Relaxed structures: Si/Si0.90625Sn0.09375 on Ge(001)

Each layer is strained to the substrate's lattice, and an alloy is one quasirandom cell.

A superlattice of the two layers (Si93Sn3), relaxed in r2SCAN:
96
Lattice="7.9903 0 0 0 7.9903 0 0 0 32.1154" pbc="T T T"
Si 4.002 0.004 0.613
Si 4.005 3.996 0.623
Si 7.979 4.005 0.643
Si 7.982 7.986 0.633
Si 2.001 4.001 1.946
Si 2.001 7.988 1.942
Si 5.988 0.001 1.956
Si 5.988 3.998 1.964
Si 1.999 1.998 3.267
Si 5.991 1.998 3.28
Si 2.002 5.995 3.274
Si 5.988 5.996 3.281
Si 0.002 1.998 4.596
Si 3.993 1.998 4.599
Si 0.001 5.995 4.596
Si 3.994 5.995 4.604
Si 0.001 0.001 5.921
Si 3.994 0.002 5.925
Si 0.001 3.996 5.92
Si 3.994 3.995 5.924
Si 1.997 0 7.246
Si 5.993 0.001 7.245
Si 1.997 3.995 7.247
Si 5.993 3.995 7.245
Si 1.997 1.997 8.57
Si 5.993 1.997 8.571
Si 1.997 5.993 8.569
Si 5.993 5.993 8.57
Si 0.001 1.996 9.894
Si 3.994 1.996 9.894
Si 0.001 5.992 9.893
Si 3.994 5.992 9.893
Si 0.002 3.994 11.215
Si 3.993 3.995 11.216
Si 0.002 7.989 11.219
Si 3.994 7.989 11.219
Si 1.997 3.993 12.544
Si 5.994 3.994 12.531
Si 1.997 7.988 12.547
Si 5.994 7.988 12.54
Si 1.997 1.997 13.873
Si 5.993 2 13.855
Si 1.997 5.989 13.872
Si 5.995 5.986 13.858
Si 4.005 1.999 15.187
Si 7.98 1.998 15.189
Si 4.004 5.986 15.185
Si 7.984 5.986 15.195
Si 7.975 0 16.507
Si 4.002 3.994 16.514
Si 7.985 3.989 16.525
Si 4.011 7.985 16.496
Si 2.004 0.002 17.783
Si 2.004 3.986 17.834
Si 5.987 3.993 17.863
Si 5.987 7.984 17.859
Si 2.009 1.963 19.136
Si 2.001 6.018 19.106
Si 5.983 1.993 19.191
Si 5.989 5.988 19.203
Si 0.028 1.971 20.461
Si 3.969 1.972 20.518
Si 0.053 6.005 20.471
Si 3.941 6.005 20.483
Si 0.14 3.977 21.73
Si 0.028 0.004 21.828
Si 3.851 4.005 21.78
Si 3.971 7.963 21.876
Sn 6.012 4.079 23.135
Si 6.02 7.909 23.133
Si 1.975 0.014 23.236
Si 1.969 3.975 23.227
Si 1.883 5.993 24.52
Si 1.988 1.992 24.637
Si 6.124 6.12 24.621
Sn 5.986 1.887 24.743
Si 0.037 6.024 26.011
Sn 3.976 6.018 26.011
Si 0.139 1.986 26.12
Si 3.844 1.981 26.132
Si 0.027 4.018 27.38
Si 0.057 7.983 27.422
Si 3.942 0.097 27.527
Si 3.968 3.906 27.482
Si 6.014 0.026 28.738
Si 6.013 3.976 28.73
Si 1.976 4.007 28.785
Si 1.976 7.987 28.838
Si 5.993 5.994 30.05
Si 1.968 2.012 30.12
Si 6.023 2.003 30.09
Si 1.994 5.986 30.126
Si 4.001 2.006 31.401
Si 4.009 5.991 31.411
Si 7.974 5.99 31.417
Si 7.983 2.006 31.452
